Relaxed structures from a DFT study of interstitial H in amorphous In-Ga-Zn oxide (In:Ga:Zn = 1:3:2)

They can include metastable forms and reference structures, such as a clean host or a free molecule. Learned potentials proposed many of the starting structures, and made any amorphous part.

A periodic cell (Ga36HIn12O96Zn24, charge +1), relaxed in r2SCAN:
169
Lattice="12.8426 0 0 0 12.8426 0 0 0 12.8426" pbc="T T T"
O 8.3 11.731 0.015
In 2.172 3.074 0.135
O 7.077 1.348 0.294
Ga 5.94 2.828 0.321
O 3.974 8.576 0.326
Ga 10.089 12.077 0.297
Zn 10.131 7.716 0.383
O 6.334 9.84 0.4
In 8.861 2.595 0.498
Zn 0.068 5.803 0.49
In 3.462 6.442 0.451
Zn 12.035 2.785 0.671
O 7.282 4.051 0.68
O 0.731 12.046 0.799
O 10.449 3.823 0.919
O 1.546 6.892 1.132
O 2.23 1.274 1.269
O 4.398 2.981 1.261
O 0.657 4.072 1.314
In 7.299 6.061 1.331
O 9.725 9.373 1.298
In 4.434 10.487 1.291
Ga 7.132 12.611 1.283
O 11.329 6.546 1.353
Zn 0.667 8.466 1.478
Zn 7.784 9.497 1.698
O 5.344 12.497 1.898
Zn 4.079 1.174 2.031
O 10.748 11.959 1.988
Ga 10.517 5.132 2.234
O 4.202 5.783 2.265
O 6.979 7.808 2.323
O 8.931 1.503 2.445
Ga 1.069 11.273 2.447
O 12.665 9.848 2.49
Ga 10.841 10.119 2.505
O 2.668 10.404 2.52
O 7.756 11.459 2.622
O 11.907 1.907 2.702
Zn 1.019 1.598 2.769
O 8.805 5.5 2.75
Ga 10.57 0.712 2.943
Zn 5.073 4.065 2.882
Zn 0.649 4.854 3.109
O 6.294 2.495 3.327
O 5.192 9.77 3.271
Zn 6.007 11.475 3.672
O 1.128 12.647 3.675
O 11.54 4.732 3.768
Ga 3.297 6.174 3.794
O 3.469 1.723 3.887
Ga 8.052 2.231 3.911
O 1.481 6.401 3.907
Zn 5.923 7.897 3.879
O 1.113 3.161 4.056
O 6.337 5.336 4.207
O 10.109 10.026 4.176
Zn 8.866 11.555 4.312
In 3.458 9.765 4.441
Zn 12.031 2.949 4.53
O 3.791 4.494 4.523
Ga 8.168 5.227 4.49
O 10.161 0.154 4.612
Ga 2.622 0.164 4.713
O 4.016 7.613 4.722
O 4.434 12.299 4.697
In 5.421 1.334 4.877
O 8.903 3.554 4.857
O 11.819 7.58 4.931
Ga 0.804 7.655 5.101
O 1.506 9.364 5.097
Ga 2.64 3.104 5.155
O 7.2 11.453 5.31
Zn 11.051 5.841 5.36
O 7.509 1.373 5.505
O 7.003 8.329 5.515
Ga 10.874 9.05 5.505
O 9.163 6.324 5.606
Ga 5.404 4.649 5.713
O 2.446 11.592 5.995
O 2.155 1.445 6.052
O 4.887 2.872 6.21
O 4.711 10.048 6.243
Ga 6.548 9.953 6.181
Zn 10.948 0.151 6.341
O 11.959 2.152 6.419
Ga 0.878 10.689 6.402
Ga 8.355 7.647 6.577
O 12.098 9.852 6.565
O 2.142 4.08 6.743
O 1.498 7.082 6.712
Zn 3.49 7.304 6.656
Zn 8.141 3.038 6.752
O 7.018 4.629 6.763
O 12.066 5.039 6.832
Ga 4.168 11.741 6.799
O 9.656 8.902 6.898
O 5.365 0.3 7.025
O 4.613 5.747 7.003
O 12.735 12.374 6.995
Ga 0.694 1.22 7.091
In 7.539 12.763 7.138
H 1.69 3.47 7.338
O 9.529 12.314 7.41
Ga 11.419 3.522 7.676
Ga 5.294 1.996 7.828
Ga 0.57 5.919 7.795
O 7.297 10.539 7.783
O 9.604 3.465 8.017
Zn 9.636 10.525 8.032
O 7.116 1.901 8.24
O 7.519 7.518 8.241
Zn 3.485 4.649 8.267
In 6.377 5.784 8.335
O 3.745 8.282 8.311
Zn 12.416 8.941 8.28
O 1.173 10.213 8.285
O 3.722 11.497 8.571
O 12.376 7.141 8.839
Ga 2.904 9.866 8.782
O 1.005 1.177 8.899
O 4.107 2.883 8.893
O 1.816 5.32 9.03
In 12.838 12.046 9.223
O 12.238 3.581 9.276
O 11.384 10.359 9.258
In 6.972 9.243 9.369
Ga 9.122 4.069 9.687
O 4.729 5.751 9.662
O 11.471 0.783 9.924
O 7.491 5.036 10.01
Ga 4.157 7.538 9.954
O 8.453 0.106 10.246
O 5.323 0.697 10.189
Zn 7.107 1.58 10.233
Ga 12.816 2.124 10.189
O 10.062 5.555 10.242
O 8.815 10.009 10.265
Ga 11.585 6.555 10.399
O 3.451 9.739 10.519
O 6.284 10.85 10.538
Ga 4.231 2.12 10.561
O 5.836 8.054 10.631
In 4.412 11.684 10.613
Ga 9.919 1.081 10.767
Ga 1.774 5.68 10.801
Ga 10.56 9.709 10.786
O 8.907 2.674 10.897
Zn 8.52 6.375 11.044
O 2.771 7.215 11.126
Ga 7.87 11.446 11.095
O 1.034 11.985 11.056
Zn 5.731 5.072 11.209
O 10.827 8.006 11.319
O 5.594 3.136 11.367
O 0.059 5.803 11.412
O 2.834 1.586 11.553
O 0.29 2.342 11.986
O 2.843 4.758 12.02
Zn 2.435 9.026 11.955
O 11.108 11.016 12.013
Ga 0.118 10.968 12.292
Ga 2.099 0.087 12.531
Ga 5.753 8.278 12.499
O 0.658 9.27 12.507
O 10.23 1.015 12.632
O 3.57 11.767 12.557
O 5.607 6.358 12.71
O 8.322 7.161 12.674

A periodic cell (Ga36HIn12O96Zn24, charge +1), relaxed in HSE06:
169
Lattice="12.8426 0 0 0 12.8426 0 0 0 12.8426" pbc="T T T"
O 8.285 11.72 -0.001
In 2.148 3.074 0.112
O 7.084 1.35 0.331
Ga 5.949 2.83 0.329
O 3.958 8.572 0.322
Ga 10.066 12.073 0.3
Zn 10.143 7.719 0.391
O 6.311 9.824 0.407
In 8.856 2.587 0.531
Zn 0.077 5.812 0.488
In 3.459 6.441 0.461
Zn 12.035 2.8 0.676
O 7.289 4.051 0.687
O 0.752 12.046 0.797
O 10.439 3.812 0.93
O 1.551 6.909 1.12
O 2.228 1.291 1.249
O 4.414 2.976 1.268
O 0.657 4.077 1.312
In 7.316 6.064 1.318
O 9.728 9.373 1.308
In 4.42 10.478 1.287
Ga 7.099 12.581 1.259
O 11.327 6.528 1.352
Zn 0.689 8.495 1.462
Zn 7.779 9.481 1.69
O 5.322 12.479 1.88
Zn 4.072 1.183 2.029
O 10.73 11.963 1.986
Ga 10.512 5.127 2.236
O 4.185 5.781 2.269
O 6.986 7.79 2.325
Ga 1.081 11.276 2.443
O 8.955 1.538 2.474
O 12.666 9.866 2.484
Ga 10.844 10.127 2.506
O 2.664 10.381 2.515
O 7.74 11.464 2.61
O 11.917 1.893 2.714
Zn 1.032 1.6 2.769
O 8.802 5.495 2.751
Zn 5.057 4.059 2.889
Ga 10.572 0.712 2.95
Zn 0.64 4.857 3.115
O 6.289 2.49 3.339
O 5.177 9.764 3.264
Zn 5.994 11.467 3.665
O 1.156 12.647 3.662
O 11.531 4.732 3.773
Ga 3.296 6.169 3.8
O 3.464 1.727 3.891
Ga 8.041 2.235 3.921
O 1.483 6.409 3.904
Zn 5.929 7.896 3.878
O 1.116 3.168 4.052
O 6.336 5.331 4.231
O 10.122 10.024 4.175
Zn 8.861 11.546 4.295
In 3.457 9.741 4.431
Zn 12.04 2.945 4.525
O 3.79 4.493 4.53
Ga 8.165 5.231 4.486
O 10.166 0.137 4.61
Ga 2.627 0.169 4.721
O 4.013 7.606 4.722
O 4.44 12.322 4.698
In 5.415 1.343 4.876
O 8.876 3.559 4.87
O 11.826 7.588 4.947
Ga 0.81 7.658 5.104
O 1.52 9.363 5.108
Ga 2.635 3.104 5.151
O 7.198 11.441 5.3
Zn 11.049 5.851 5.367
O 7.496 1.363 5.499
O 7.006 8.336 5.515
Ga 10.881 9.059 5.512
O 9.151 6.324 5.612
Ga 5.403 4.648 5.726
O 2.136 1.45 6.044
O 2.445 11.607 6.002
O 4.89 2.868 6.207
Ga 6.536 9.953 6.174
O 4.702 10.056 6.219
Zn 10.938 0.131 6.345
O 11.963 2.159 6.424
Ga 0.89 10.691 6.412
Ga 8.354 7.657 6.574
O 12.114 9.851 6.562
O 2.155 4.07 6.743
O 1.499 7.074 6.709
Zn 3.49 7.292 6.664
Zn 8.146 3.045 6.762
O 6.998 4.613 6.795
O 12.066 5.05 6.846
Ga 4.168 11.741 6.794
O 9.656 8.908 6.895
O 5.366 0.295 7.028
O 4.613 5.738 7.016
O 12.729 12.371 7.004
Ga 0.686 1.214 7.09
In 7.529 12.754 7.104
H 1.656 3.484 7.314
O 9.504 12.303 7.402
Ga 11.424 3.526 7.676
Ga 5.304 1.995 7.814
Ga 0.568 5.933 7.804
O 7.266 10.533 7.778
O 9.614 3.472 8.024
Zn 9.616 10.524 8.054
O 7.117 1.877 8.228
O 7.503 7.523 8.23
Zn 3.481 4.623 8.268
In 6.383 5.783 8.342
O 3.748 8.286 8.313
Zn 12.428 8.96 8.287
O 1.188 10.223 8.286
O 3.75 11.487 8.569
O 12.383 7.155 8.845
Ga 2.915 9.871 8.782
O 0.995 1.166 8.894
O 4.134 2.865 8.902
O 1.818 5.327 9.031
In 12.838 12.056 9.228
O 12.257 3.57 9.262
O 11.401 10.372 9.27
In 6.964 9.242 9.358
Ga 9.13 4.071 9.691
O 4.744 5.749 9.66
O 11.474 0.784 9.943
Ga 4.162 7.524 9.941
O 7.505 5.047 10.009
O 5.339 0.684 10.24
Zn 7.125 1.552 10.205
Ga 12.817 2.12 10.184
O 10.081 5.551 10.234
O 8.827 10.011 10.225
O 8.477 0.098 10.254
Ga 11.589 6.568 10.398
O 3.445 9.756 10.517
O 6.296 10.838 10.537
Ga 4.249 2.11 10.572
O 5.826 8.067 10.623
In 4.429 11.67 10.612
Ga 9.924 1.09 10.78
Ga 1.775 5.688 10.8
Ga 10.566 9.719 10.785
O 8.909 2.672 10.885
Zn 8.547 6.374 11.041
O 2.78 7.214 11.111
Ga 7.882 11.439 11.074
O 1.017 12.001 11.059
Zn 5.739 5.074 11.211
O 10.819 8.014 11.31
O 5.579 3.145 11.389
O 0.064 5.827 11.407
O 2.83 1.593 11.543
Zn 2.428 9.017 11.934
O 0.282 2.365 11.976
O 2.819 4.772 12.04
O 11.099 11.017 12.024
Ga 0.111 10.988 12.295
Ga 2.113 0.087 12.521
Ga 5.723 8.279 12.488
O 0.656 9.293 12.496
O 3.575 11.764 12.544
O 10.206 1.01 12.642
O 5.604 6.369 12.712
O 8.348 7.137 12.679

A periodic cell (Ga36HIn12O96Zn24, charge +1), relaxed in r2SCAN:
169
Lattice="12.8426 0 0 0 12.8426 0 0 0 12.8426" pbc="T T T"
O 5.61 6.432 0.007
O 8.269 11.749 0.045
In 2.312 3.202 0.111
Ga 10.055 12.072 0.323
O 7.097 1.349 0.413
Ga 5.998 2.841 0.419
Zn 10.133 7.735 0.382
O 3.972 8.638 0.365
In 8.913 2.59 0.46
Zn 0.049 5.808 0.466
In 3.444 6.542 0.546
O 6.396 9.785 0.519
O 7.362 4.082 0.657
Zn 12.157 2.674 0.766
O 0.656 11.964 0.782
O 10.558 3.781 0.865
O 1.999 1.414 1.111
O 4.312 2.878 1.134
O 0.68 4.082 1.239
O 1.507 6.886 1.2
O 9.748 9.371 1.344
Ga 7.06 12.534 1.266
In 7.361 6.067 1.382
O 11.311 6.529 1.355
Zn 3.888 0.867 1.474
Zn 0.574 8.423 1.501
In 4.578 10.275 1.58
O 5.255 12.317 1.678
Zn 7.847 9.429 1.81
O 10.71 11.98 2.016
Ga 10.544 5.068 2.215
O 4.085 5.723 2.338
O 9.075 1.639 2.426
Ga 1.099 11.23 2.429
O 7.056 7.766 2.472
O 12.673 9.836 2.515
Ga 10.861 10.145 2.536
O 2.737 10.422 2.608
O 12.032 1.903 2.705
O 7.715 11.491 2.673
Zn 4.822 3.975 2.802
O 8.836 5.405 2.795
Zn 1.187 1.599 2.86
Ga 10.649 0.765 2.957
O 6.294 2.705 3.1
Zn 0.662 4.846 3.053
O 3.44 1.431 3.455
O 5.25 9.653 3.49
O 1.125 12.587 3.656
Ga 8.006 2.269 3.784
O 11.559 4.701 3.773
Ga 3.252 6.15 3.906
O 1.441 6.369 3.945
Zn 6.132 11.362 3.865
O 1.177 3.193 4.069
Zn 5.999 7.695 4.062
O 10.114 10.037 4.189
O 6.315 5.508 4.306
Zn 8.961 11.655 4.291
In 5.33 1.368 4.453
Ga 8.143 5.252 4.527
Ga 2.718 0.031 4.581
O 10.295 0.206 4.633
Zn 12.112 2.945 4.57
O 3.724 4.433 4.591
In 3.474 9.716 4.613
O 4.577 12.257 4.725
O 3.992 7.555 4.848
O 7.369 0.985 4.943
O 8.733 3.512 4.924
O 11.821 7.599 4.982
Ga 0.803 7.642 5.136
O 1.474 9.344 5.133
Ga 2.553 3.134 5.322
Zn 11.077 5.843 5.36
O 7.4 11.204 5.37
Ga 10.888 9.083 5.526
Ga 5.396 4.66 5.729
O 9.19 6.24 5.689
O 7.01 8.166 5.71
O 2.396 1.318 5.907
O 2.575 11.462 5.9
O 5.044 2.791 5.972
Ga 6.646 9.829 6.321
Zn 11.172 0.234 6.351
O 4.823 10.037 6.371
Ga 0.906 10.782 6.403
O 12.071 2.227 6.467
O 12.063 10.021 6.555
O 1.524 7.024 6.719
Ga 8.408 7.533 6.743
Zn 8.286 3.254 6.819
O 6.977 4.675 6.815
Zn 3.486 7.288 6.805
Ga 4.267 11.764 6.802
In 7.66 12.794 6.843
O 12.074 5.116 6.882
O 9.72 8.815 6.943
O 1.838 3.503 7
O 0.133 12.56 7.004
O 5.539 0.218 7.091
O 4.48 5.626 7.068
Ga 1.056 1.655 7.177
O 9.626 12.358 7.269
Ga 5.513 1.991 7.582
Ga 11.517 3.572 7.718
Ga 0.547 5.981 7.863
O 7.473 10.462 7.871
Zn 9.613 10.562 7.894
O 7.364 1.881 7.953
O 9.703 3.602 8.069
Zn 3.225 4.384 8.101
Zn 12.344 9.03 8.26
O 1.149 10.255 8.292
In 6.291 5.705 8.425
O 7.522 7.445 8.399
O 3.71 8.383 8.424
O 3.667 11.627 8.55
O 4.616 3.133 8.676
O 12.38 7.233 8.869
Ga 2.879 9.996 8.896
O 1.145 1.276 9.01
O 1.866 5.415 9.032
In 12.818 12.099 9.101
O 11.238 10.397 9.227
O 12.206 3.645 9.395
In 6.928 9.268 9.442
O 11.452 0.831 9.772
Ga 9.193 4.111 9.759
O 4.753 5.764 9.809
Zn 7.312 1.468 9.933
Ga 4.152 7.491 9.967
O 5.465 0.907 10.094
O 7.539 5.041 10.057
H 2.285 1.979 10.176
Ga 12.764 2.129 10.175
O 8.547 12.817 10.216
O 10.103 5.594 10.339
Ga 4.548 2.455 10.381
Ga 11.61 6.62 10.43
O 8.651 9.874 10.55
O 6.162 10.962 10.575
In 4.347 11.989 10.588
Ga 9.959 1.013 10.743
O 5.75 8.146 10.693
O 3.289 10.122 10.667
O 2.787 2.508 10.842
O 8.919 2.601 10.82
Ga 1.823 5.771 10.805
Ga 10.453 9.727 10.767
Zn 8.529 6.471 11.013
O 0.785 11.993 11.018
O 2.743 7.356 11.121
Ga 7.79 11.432 11.15
Zn 5.845 5.199 11.343
O 10.842 8.051 11.343
O 0.097 5.834 11.398
O 5.65 3.316 11.512
O 0.394 1.963 11.981
Zn 2.426 9.106 11.985
O 11.024 10.987 12.031
O 2.859 4.953 12.107
O 3.373 12.823 12.238
Ga 0.023 10.88 12.272
Ga 1.551 0.325 12.408
Ga 5.782 8.298 12.536
O 0.627 9.218 12.529
O 10.271 0.988 12.595
O 8.309 7.185 12.691

A periodic cell (Ga36HIn12O96Zn24, charge +1), relaxed in HSE06:
169
Lattice="12.8426 0 0 0 12.8426 0 0 0 12.8426" pbc="T T T"
O 5.609 6.431 0.003
O 8.251 11.745 0.039
In 2.308 3.201 0.102
Ga 10.033 12.07 0.32
O 7.096 1.349 0.446
Ga 6.001 2.839 0.412
Zn 10.148 7.73 0.393
O 3.962 8.627 0.37
In 8.907 2.581 0.488
Zn 0.064 5.81 0.463
O 6.383 9.757 0.527
In 3.445 6.532 0.558
O 7.362 4.073 0.666
Zn 12.161 2.685 0.777
O 0.681 11.961 0.776
O 10.547 3.767 0.88
O 1.999 1.422 1.097
O 4.313 2.87 1.115
O 0.688 4.083 1.239
O 1.517 6.901 1.188
Ga 7.034 12.514 1.257
In 7.366 6.059 1.375
O 11.317 6.508 1.355
O 9.753 9.361 1.361
Zn 3.884 0.865 1.462
Zn 0.594 8.445 1.483
In 4.582 10.248 1.595
O 5.229 12.287 1.633
Zn 7.846 9.396 1.8
O 10.693 11.984 2.008
Ga 10.54 5.063 2.219
O 4.072 5.708 2.341
O 9.081 1.659 2.447
Ga 1.117 11.229 2.422
O 7.043 7.741 2.468
O 12.679 9.851 2.503
Ga 10.868 10.153 2.532
O 2.74 10.4 2.608
O 12.032 1.889 2.713
O 7.694 11.499 2.672
Zn 4.768 3.938 2.798
O 8.834 5.407 2.794
Zn 1.192 1.596 2.854
Ga 10.642 0.763 2.958
O 6.28 2.712 3.113
Zn 0.654 4.848 3.064
O 3.449 1.437 3.45
O 5.244 9.656 3.498
O 1.154 12.585 3.641
Ga 7.989 2.276 3.786
O 11.552 4.7 3.778
Ga 3.257 6.145 3.911
O 1.451 6.375 3.942
Zn 6.13 11.359 3.88
O 1.175 3.193 4.066
Zn 6.007 7.684 4.073
O 10.136 10.037 4.186
O 6.32 5.522 4.343
Zn 8.96 11.638 4.281
In 5.323 1.382 4.458
Ga 8.144 5.258 4.524
Ga 2.727 0.039 4.582
O 10.296 0.193 4.627
Zn 12.114 2.941 4.566
O 3.718 4.428 4.598
In 3.476 9.71 4.616
O 4.582 12.279 4.725
O 3.988 7.554 4.846
O 7.353 0.989 4.935
O 8.71 3.517 4.923
O 11.836 7.603 4.994
Ga 0.816 7.641 5.139
O 1.493 9.338 5.152
Ga 2.538 3.138 5.324
Zn 11.079 5.853 5.371
O 7.403 11.209 5.38
Ga 10.904 9.089 5.526
Ga 5.397 4.659 5.742
O 9.184 6.24 5.695
O 7.027 8.189 5.703
O 2.381 1.323 5.897
O 2.581 11.467 5.896
O 5.046 2.792 5.973
Ga 6.646 9.837 6.326
Zn 11.164 0.229 6.352
O 4.827 10.048 6.357
Ga 0.918 10.786 6.414
O 12.074 2.231 6.473
O 12.081 10.019 6.551
O 1.527 7.01 6.715
Ga 8.414 7.549 6.736
Zn 8.291 3.269 6.826
O 6.961 4.66 6.844
Zn 3.486 7.28 6.809
Ga 4.271 11.767 6.8
In 7.656 12.813 6.815
O 12.075 5.121 6.898
O 9.728 8.823 6.932
O 1.839 3.492 7.002
O 0.127 12.555 7.015
O 5.542 0.218 7.097
O 4.481 5.622 7.074
Ga 1.052 1.657 7.18
O 9.603 12.364 7.262
Ga 5.516 1.992 7.577
Ga 11.524 3.574 7.723
O 7.362 1.875 7.939
Ga 0.549 5.99 7.869
O 7.467 10.44 7.879
Zn 9.598 10.569 7.895
O 9.712 3.607 8.07
Zn 3.226 4.376 8.103
Zn 12.347 9.047 8.266
O 1.156 10.267 8.297
In 6.308 5.718 8.427
O 7.514 7.456 8.382
O 3.706 8.39 8.424
O 3.68 11.621 8.546
O 4.603 3.105 8.678
O 12.387 7.245 8.87
Ga 2.884 10.001 8.898
O 1.141 1.275 9.008
O 1.862 5.412 9.036
In 12.815 12.107 9.101
O 11.234 10.403 9.233
O 12.205 3.627 9.398
In 6.934 9.266 9.451
O 11.45 0.823 9.789
Ga 9.203 4.114 9.757
O 4.776 5.777 9.797
Zn 7.317 1.459 9.911
Ga 4.158 7.491 9.955
O 5.472 0.903 10.112
O 7.556 5.055 10.058
H 2.285 2.003 10.177
Ga 12.764 2.118 10.174
O 8.551 12.817 10.225
O 10.124 5.59 10.327
Ga 4.549 2.442 10.385
Ga 11.617 6.632 10.427
O 8.652 9.878 10.546
O 6.162 10.961 10.572
In 4.352 11.987 10.578
Ga 9.953 1.022 10.747
O 5.743 8.159 10.69
O 3.28 10.138 10.665
O 2.787 2.533 10.834
O 8.922 2.603 10.803
Ga 1.826 5.776 10.805
Ga 10.452 9.733 10.77
Zn 8.565 6.458 11.025
O 0.759 12.002 11.015
O 2.755 7.352 11.104
Ga 7.787 11.434 11.141
Zn 5.848 5.196 11.334
O 10.832 8.054 11.334
O 0.104 5.856 11.394
O 5.643 3.315 11.512
O 0.395 1.962 11.976
Zn 2.427 9.093 11.968
O 11.017 10.981 12.045
O 2.841 4.961 12.121
O 3.361 0.012 12.188
Ga 0.018 10.892 12.274
Ga 1.549 0.331 12.393
Ga 5.755 8.291 12.53
O 0.629 9.236 12.517
O 10.24 0.984 12.597
O 8.338 7.15 12.708

A periodic cell (Ga36HIn12O96Zn24, charge -1), relaxed in r2SCAN:
169
Lattice="12.8426 0 0 0 12.8426 0 0 0 12.8426" pbc="T T T"
In 2.183 3.094 0.158
O 7.096 1.339 0.333
Ga 5.959 2.814 0.316
O 3.974 8.589 0.333
Ga 10.101 12.115 0.305
Zn 10.157 7.709 0.39
O 6.326 9.866 0.423
In 8.874 2.612 0.53
Zn 0.098 5.824 0.528
In 3.479 6.454 0.45
Zn 12.05 2.801 0.731
O 7.281 4.035 0.714
O 0.765 12.065 0.774
O 10.46 3.833 0.972
O 1.572 6.937 1.129
O 4.414 2.973 1.242
O 2.242 1.28 1.258
In 7.343 6.062 1.289
O 9.715 9.354 1.337
In 4.413 10.493 1.308
Ga 7.129 12.564 1.268
O 0.68 4.093 1.353
O 11.354 6.552 1.4
Zn 0.698 8.513 1.454
Zn 7.783 9.476 1.704
O 5.349 12.475 1.893
Zn 4.094 1.158 2.011
O 10.732 11.975 2.008
Ga 10.52 5.149 2.271
O 4.147 5.745 2.278
O 6.911 7.797 2.264
Ga 1.062 11.269 2.416
O 8.966 1.535 2.489
O 12.647 9.864 2.461
Ga 10.826 10.13 2.525
O 2.639 10.367 2.516
O 7.773 11.456 2.636
O 11.932 1.905 2.703
Zn 1.047 1.575 2.779
O 8.796 5.508 2.773
Zn 5.062 4.055 2.879
Ga 10.591 0.722 2.983
Zn 0.645 4.808 3.163
O 6.305 2.502 3.341
O 5.131 9.769 3.281
Zn 6.042 11.422 3.698
O 1.136 12.621 3.656
O 3.483 1.673 3.836
O 11.531 4.717 3.81
Ga 3.265 6.148 3.814
Zn 5.892 7.939 3.847
Ga 8.062 2.24 3.942
O 1.449 6.386 3.904
O 1.117 3.099 4.076
O 6.28 5.314 4.215
O 10.134 10.054 4.212
Zn 8.906 11.588 4.372
O 3.725 4.45 4.54
Ga 8.112 5.218 4.494
In 3.409 9.732 4.489
Zn 12.044 2.937 4.588
Ga 2.649 0.094 4.683
O 10.233 0.179 4.667
O 4.492 12.284 4.699
O 4.007 7.571 4.755
In 5.432 1.312 4.864
O 8.888 3.575 4.892
O 11.764 7.579 4.955
Ga 0.752 7.618 5.118
O 1.443 9.311 5.1
Ga 2.634 3.019 5.209
O 7.165 8.517 5.254
O 7.231 11.489 5.336
Zn 10.984 5.846 5.377
O 7.514 1.39 5.528
O 9.095 6.313 5.612
Ga 10.848 9.059 5.565
Ga 5.336 4.606 5.713
O 2.524 11.43 5.879
O 2.307 1.284 6.053
O 4.837 2.821 6.2
Ga 6.608 9.958 6.219
O 4.775 10.016 6.252
Zn 11.13 0.186 6.391
Ga 0.856 10.756 6.41
O 11.993 2.224 6.48
Ga 8.268 7.684 6.486
O 12.079 9.874 6.597
O 6.94 4.607 6.749
O 1.457 6.957 6.691
Zn 3.437 7.208 6.694
Zn 8.125 3.066 6.799
O 1.807 3.61 6.847
Ga 4.213 11.717 6.762
O 11.944 5.103 6.893
O 9.616 8.872 6.946
O 5.42 0.266 7.033
O 4.424 5.563 7.036
O 0.04 12.441 7.009
Ga 1.006 1.888 7.205
In 7.601 12.764 7.158
O 9.607 12.335 7.38
Ga 11.359 3.555 7.716
Ga 5.298 1.955 7.814
Ga 0.495 5.89 7.845
O 7.019 7.607 7.846
O 7.361 10.538 7.816
O 9.554 3.524 8.091
Zn 3.183 4.348 8.077
Zn 9.674 10.562 8.089
O 1.23 10.211 8.245
O 7.109 1.924 8.25
In 6.257 5.741 8.318
O 3.686 8.227 8.312
Zn 12.476 8.987 8.322
O 3.754 11.499 8.535
Ga 2.945 9.861 8.745
O 4.12 2.827 8.893
O 12.398 7.183 8.889
O 1.053 1.345 8.959
O 1.794 5.316 9.032
In 0.088 12.19 9.131
O 12.165 3.661 9.328
O 11.519 10.428 9.294
In 7.166 9.137 9.406
O 4.728 5.732 9.726
Ga 9.136 4.185 9.776
H 8.578 7.916 9.762
O 11.492 0.86 9.946
Ga 4.181 7.504 9.941
O 7.502 5.133 9.977
O 8.44 0.256 10.242
O 5.355 0.676 10.231
Ga 12.806 2.22 10.228
O 8.979 10.28 10.176
Zn 7.099 1.715 10.255
O 10.108 5.604 10.375
Ga 11.614 6.611 10.461
O 3.45 9.777 10.497
O 6.37 10.807 10.515
Ga 4.261 2.105 10.569
O 5.8 8.11 10.648
In 4.491 11.638 10.588
Ga 9.936 1.174 10.776
Ga 1.807 5.691 10.799
Zn 8.543 6.736 10.835
Ga 10.639 9.789 10.788
O 8.932 2.766 10.968
Ga 7.904 11.556 11.03
O 1.062 12.063 11.02
O 2.787 7.23 11.128
Zn 5.836 5.106 11.208
O 5.669 3.122 11.341
O 0.103 5.842 11.447
O 10.926 8.103 11.378
O 2.859 1.627 11.571
Zn 2.462 9.04 11.93
O 0.294 2.412 12.021
O 2.851 4.771 12.04
O 11.148 11.06 12.063
Ga 0.157 11.02 12.239
Ga 2.142 0.102 12.506
Ga 5.746 8.302 12.504
O 0.699 9.326 12.488
O 3.606 11.776 12.539
O 10.244 1.051 12.646
O 5.62 6.371 12.725
O 8.405 7.083 12.676
O 8.319 11.752 12.827
